Relaxed surfaces of Cu3Ag (P4/nmm)

Miller indices refer to the conventional cell with roughly a = 2.7 Å, c = 14.3 Å. A slab's termination, or an adsorbate's site, needn't be the most stable one. Unless it was free, the lattice is the bulk crystal's, which may come from another functional.

A (001) slab with H added as an adsorbate (Ag10Cu30H), relaxed in r2SCAN with the first 20 atoms held:
41
Lattice="2.7826 5.5652 0 -5.5652 2.7826 0 0 0 25.5818" pbc="T T F"
Ag -3.478 2.087 5.963
Ag -0.696 2.087 5.963
Ag -3.478 4.87 5.963
Ag -0.696 4.87 5.963
Ag 2.087 4.87 5.963
Cu -4.87 3.478 7.793
Cu -2.087 3.478 7.793
Cu 0.696 3.478 7.793
Cu -2.087 6.261 7.793
Cu 0.696 6.261 7.793
Cu -3.478 2.087 9.303
Cu -0.696 2.087 9.303
Cu -3.478 4.87 9.303
Cu -0.696 4.87 9.303
Cu 2.087 4.87 9.303
Cu -4.87 3.478 10.792
Cu -2.087 3.478 10.792
Cu 0.696 3.478 10.792
Cu -2.087 6.261 10.792
Cu 0.696 6.261 10.792
Cu -3.478 2.087 12.266
Cu -0.694 2.075 12.29
Cu -3.467 4.871 12.29
Cu -0.707 4.868 12.29
Cu 2.085 4.881 12.29
Cu -4.85 3.48 13.781
Cu -2.085 3.459 13.781
Cu 0.696 3.478 13.763
Cu -2.089 6.28 13.781
Cu 0.676 6.259 13.781
Cu -3.478 2.087 15.264
Cu -0.674 2.061 15.285
Cu -0.722 4.847 15.285
Cu -3.452 4.892 15.285
Cu 2.065 4.896 15.285
Ag -4.869 3.484 17.138
Ag -2.081 3.478 17.138
Ag 0.696 3.478 17.091
Ag -2.093 6.262 17.138
Ag 0.695 6.255 17.138
H -3.478 2.087 17.71

A (001) slab with H added as an adsorbate (Ag10Cu30H), relaxed in r2SCAN with the first 20 atoms held:
41
Lattice="2.7826 5.5652 0 -5.5652 2.7826 0 0 0 25.5818" pbc="T T F"
Ag -3.478 2.087 5.963
Ag -0.696 2.087 5.963
Ag -3.478 4.87 5.963
Ag -0.696 4.87 5.963
Ag 2.087 4.87 5.963
Cu -4.87 3.478 7.793
Cu -2.087 3.478 7.793
Cu 0.696 3.478 7.793
Cu -2.087 6.261 7.793
Cu 0.696 6.261 7.793
Cu -3.478 2.087 9.303
Cu -0.696 2.087 9.303
Cu -3.478 4.87 9.303
Cu -0.696 4.87 9.303
Cu 2.087 4.87 9.303
Cu -4.87 3.478 10.792
Cu -2.087 3.478 10.792
Cu 0.696 3.478 10.792
Cu -2.087 6.261 10.792
Cu 0.696 6.261 10.792
Cu -3.48 2.088 12.293
Cu -0.697 2.089 12.283
Cu -3.477 4.868 12.283
Cu -0.694 4.869 12.293
Cu 2.087 4.87 12.289
Cu -4.881 3.478 13.779
Cu -2.087 3.478 13.778
Cu 0.707 3.478 13.779
Cu -2.082 6.258 13.783
Cu 0.69 6.264 13.783
Cu -3.502 2.115 15.294
Cu -0.693 2.092 15.266
Cu -0.671 4.842 15.294
Cu -3.481 4.864 15.266
Cu 2.087 4.87 15.308
Ag -2.087 3.478 17.1
Ag -2.073 6.263 17.09
Ag 0.682 6.259 17.09
Ag -4.877 3.478 17.192
Ag 0.703 3.479 17.192
H 0.696 2.087 18.349

A (001) slab with H added as an adsorbate (Ag10Cu30H), relaxed in r2SCAN with the first 20 atoms held:
41
Lattice="2.7826 5.5652 0 -5.5652 2.7826 0 0 0 25.5818" pbc="T T F"
Ag -3.478 2.087 5.963
Ag -0.696 2.087 5.963
Ag -3.478 4.87 5.963
Ag -0.696 4.87 5.963
Ag 2.087 4.87 5.963
Cu -4.87 3.478 7.793
Cu -2.087 3.478 7.793
Cu 0.696 3.478 7.793
Cu -2.087 6.261 7.793
Cu 0.696 6.261 7.793
Cu -3.478 2.087 9.303
Cu -0.696 2.087 9.303
Cu -3.478 4.87 9.303
Cu -0.696 4.87 9.303
Cu 2.087 4.87 9.303
Cu -4.87 3.478 10.792
Cu -2.087 3.478 10.792
Cu 0.696 3.478 10.792
Cu -2.087 6.261 10.792
Cu 0.696 6.261 10.792
Cu -3.478 2.099 12.29
Cu -0.696 2.075 12.29
Cu -3.49 4.87 12.29
Cu -0.696 4.87 12.283
Cu 2.099 4.869 12.29
Cu -4.87 3.478 13.823
Cu -2.083 3.493 13.769
Cu 0.68 3.482 13.769
Cu 0.692 6.246 13.769
Cu -2.072 6.257 13.769
Cu -3.456 2.082 15.273
Cu -0.718 2.091 15.273
Cu 2.082 4.848 15.273
Cu -3.474 4.892 15.273
Cu -0.696 4.87 15.314
Ag -4.87 3.478 17.118
Ag -2.097 3.488 17.126
Ag 0.686 3.468 17.126
Ag -2.077 6.271 17.126
Ag 0.706 6.251 17.126
H -4.87 3.478 18.776

A (001) slab with CH3 added as an adsorbate (Ag10CCu30H3), relaxed in r2SCAN with the first 20 atoms held:
44
Lattice="2.7826 5.5652 0 -5.5652 2.7826 0 0 0 25.5818" pbc="T T F"
Ag -3.478 2.087 5.963
Ag -0.696 2.087 5.963
Ag -3.478 4.87 5.963
Ag -0.696 4.87 5.963
Ag 2.087 4.87 5.963
Cu -4.87 3.478 7.793
Cu -2.087 3.478 7.793
Cu 0.696 3.478 7.793
Cu -2.087 6.261 7.793
Cu 0.696 6.261 7.793
Cu -3.478 2.087 9.303
Cu -0.696 2.087 9.303
Cu -3.478 4.87 9.303
Cu -0.696 4.87 9.303
Cu 2.087 4.87 9.303
Cu -4.87 3.478 10.792
Cu -2.087 3.478 10.792
Cu 0.696 3.478 10.792
Cu -2.087 6.261 10.792
Cu 0.696 6.261 10.792
Cu -3.482 2.086 12.293
Cu -0.696 2.092 12.28
Cu -3.474 4.865 12.281
Cu -0.694 4.867 12.295
Cu 2.085 4.871 12.287
Cu -4.883 3.477 13.768
Cu -2.087 3.474 13.782
Cu 0.713 3.476 13.774
Cu -2.086 6.254 13.783
Cu 0.691 6.273 13.779
Cu -3.515 2.12 15.288
Cu -0.673 2.087 15.266
Cu -0.657 4.833 15.282
Cu -3.493 4.867 15.268
Cu 2.076 4.87 15.306
Ag -2.083 3.475 17.06
Ag -2.073 6.265 17.069
Ag 0.675 6.258 17.07
Ag -4.877 3.496 17.183
Ag 0.704 3.457 17.229
C 0.7 2.289 19.183
H -4.887 4.006 19.439
H -0.186 2.742 19.626
H -3.96 5.49 19.622

A (001) slab with CH3 added as an adsorbate (Ag10CCu30H3), relaxed in r2SCAN with the first 20 atoms held:
44
Lattice="2.7826 5.5652 0 -5.5652 2.7826 0 0 0 25.5818" pbc="T T F"
Ag -3.478 2.087 5.963
Ag -0.696 2.087 5.963
Ag -3.478 4.87 5.963
Ag -0.696 4.87 5.963
Ag 2.087 4.87 5.963
Cu -4.87 3.478 7.793
Cu -2.087 3.478 7.793
Cu 0.696 3.478 7.793
Cu -2.087 6.261 7.793
Cu 0.696 6.261 7.793
Cu -3.478 2.087 9.303
Cu -0.696 2.087 9.303
Cu -3.478 4.87 9.303
Cu -0.696 4.87 9.303
Cu 2.087 4.87 9.303
Cu -4.87 3.478 10.792
Cu -2.087 3.478 10.792
Cu 0.696 3.478 10.792
Cu -2.087 6.261 10.792
Cu 0.696 6.261 10.792
Cu -3.478 2.083 12.285
Cu -0.7 2.086 12.288
Cu -3.477 4.871 12.291
Cu -0.691 4.867 12.286
Cu 2.088 4.875 12.289
Cu -4.861 3.482 13.777
Cu -2.089 3.482 13.774
Cu 0.7 3.472 13.777
Cu -2.09 6.259 13.775
Cu 0.692 6.259 13.788
Cu -3.47 2.068 15.277
Cu -0.717 2.076 15.275
Cu -3.468 4.869 15.294
Cu -0.678 4.875 15.281
Cu 2.078 4.891 15.28
Ag -4.866 3.481 17.089
Ag -2.086 3.475 17.103
Ag 0.704 3.474 17.088
Ag -2.085 6.256 17.102
Ag 0.697 6.259 17.25
C 0.604 6.422 19.416
H -0.246 7.033 19.71
H -1.251 1.306 19.764
H 0.499 5.412 19.806

A (001) slab with H added as an adsorbate (Ag8Cu24H), relaxed in r2SCAN with the first 20 atoms held:
33
Lattice="5.5652 0 0 0 5.5652 0 0 0 25.5818" pbc="T T F"
Ag 2.087 2.087 5.963
Ag 4.87 2.087 5.963
Ag 2.087 4.87 5.963
Ag 4.87 4.87 5.963
Cu 0.696 0.696 7.793
Cu 3.478 0.696 7.793
Cu 0.696 3.478 7.793
Cu 3.478 3.478 7.793
Cu 2.087 2.087 9.303
Cu 4.87 2.087 9.303
Cu 2.087 4.87 9.303
Cu 4.87 4.87 9.303
Cu 0.696 0.696 10.792
Cu 3.478 0.696 10.792
Cu 0.696 3.478 10.792
Cu 3.478 3.478 10.792
Cu 2.087 2.087 12.29
Cu 4.87 2.087 12.29
Cu 2.087 4.87 12.29
Cu 4.87 4.87 12.29
Cu 0.711 0.711 13.788
Cu 3.463 0.711 13.788
Cu 0.711 3.463 13.788
Cu 3.463 3.463 13.788
Cu 4.87 4.87 15.237
Cu 4.87 2.087 15.283
Cu 2.087 4.87 15.283
Cu 2.087 2.087 15.369
Ag 0.69 0.69 17.15
Ag 3.484 0.69 17.15
Ag 0.69 3.484 17.15
Ag 3.484 3.484 17.15
H 4.87 4.87 17.797

A (001) slab with H added as an adsorbate (Ag8Cu24H), relaxed in r2SCAN with the first 20 atoms held:
33
Lattice="5.5652 0 0 0 5.5652 0 0 0 25.5818" pbc="T T F"
Ag 2.087 2.087 5.963
Ag 4.87 2.087 5.963
Ag 2.087 4.87 5.963
Ag 4.87 4.87 5.963
Cu 0.696 0.696 7.793
Cu 3.478 0.696 7.793
Cu 0.696 3.478 7.793
Cu 3.478 3.478 7.793
Cu 2.087 2.087 9.303
Cu 4.87 2.087 9.303
Cu 2.087 4.87 9.303
Cu 4.87 4.87 9.303
Cu 0.696 0.696 10.792
Cu 3.478 0.696 10.792
Cu 0.696 3.478 10.792
Cu 3.478 3.478 10.792
Cu 2.087 2.087 12.29
Cu 4.87 2.087 12.29
Cu 2.087 4.87 12.29
Cu 4.87 4.87 12.29
Cu 0.696 0.696 13.791
Cu 3.478 0.696 13.788
Cu 0.696 3.478 13.788
Cu 3.478 3.478 13.781
Cu 2.073 2.073 15.286
Cu 4.883 2.073 15.286
Cu 2.073 4.883 15.286
Cu 4.883 4.883 15.286
Ag 3.478 3.478 17.055
Ag 0.696 0.696 17.183
Ag 3.478 0.696 17.153
Ag 0.696 3.478 17.153
H 0.696 0.696 18.84

A (001) slab with CH3 added as an adsorbate (Ag8CCu24H3), relaxed in r2SCAN with the first 20 atoms held:
36
Lattice="5.5652 0 0 0 5.5652 0 0 0 25.5818" pbc="T T F"
Ag 2.087 2.087 5.963
Ag 4.87 2.087 5.963
Ag 2.087 4.87 5.963
Ag 4.87 4.87 5.963
Cu 0.696 0.696 7.793
Cu 3.478 0.696 7.793
Cu 0.696 3.478 7.793
Cu 3.478 3.478 7.793
Cu 2.087 2.087 9.303
Cu 4.87 2.087 9.303
Cu 2.087 4.87 9.303
Cu 4.87 4.87 9.303
Cu 0.696 0.696 10.792
Cu 3.478 0.696 10.792
Cu 0.696 3.478 10.792
Cu 3.478 3.478 10.792
Cu 2.087 2.087 12.29
Cu 4.87 2.087 12.29
Cu 2.087 4.87 12.29
Cu 4.87 4.87 12.29
Cu 0.696 0.691 13.759
Cu 3.478 0.73 13.815
Cu 3.478 3.443 13.815
Cu 0.696 3.481 13.764
Cu 1.986 2.08 15.327
Cu 4.971 2.08 15.327
Cu 2.061 4.873 15.26
Cu 4.895 4.873 15.26
Ag 3.478 0.699 17.03
Ag 3.478 3.466 17.019
Ag 0.696 3.508 17.223
Ag 0.696 0.67 17.265
C 0.696 4.958 19.198
H 0.696 3.904 19.505
H 1.589 5.411 19.625
H 5.367 5.411 19.625

A (001) slab with CH3 added as an adsorbate (Ag8CCu24H3), relaxed in r2SCAN with the first 20 atoms held:
36
Lattice="5.5652 0 0 0 5.5652 0 0 0 25.5818" pbc="T T F"
Ag 2.087 2.087 5.963
Ag 4.87 2.087 5.963
Ag 2.087 4.87 5.963
Ag 4.87 4.87 5.963
Cu 0.696 0.696 7.793
Cu 3.478 0.696 7.793
Cu 0.696 3.478 7.793
Cu 3.478 3.478 7.793
Cu 2.087 2.087 9.303
Cu 4.87 2.087 9.303
Cu 2.087 4.87 9.303
Cu 4.87 4.87 9.303
Cu 0.696 0.696 10.792
Cu 3.478 0.696 10.792
Cu 0.696 3.478 10.792
Cu 3.478 3.478 10.792
Cu 2.087 2.087 12.29
Cu 4.87 2.087 12.29
Cu 2.087 4.87 12.29
Cu 4.87 4.87 12.29
Cu 0.696 0.696 13.757
Cu 3.478 0.696 13.794
Cu 0.692 3.478 13.795
Cu 3.482 3.478 13.815
Cu 2.041 2.044 15.288
Cu 4.916 2.035 15.295
Cu 2.041 4.912 15.288
Cu 4.916 4.921 15.295
Ag 3.481 3.478 16.994
Ag 3.47 0.696 17.115
Ag 0.695 3.478 17.113
Ag 0.691 0.696 17.332
C 0.803 0.696 19.5
H 1.329 1.589 19.83
H 1.329 5.368 19.83
H 5.348 0.696 19.879
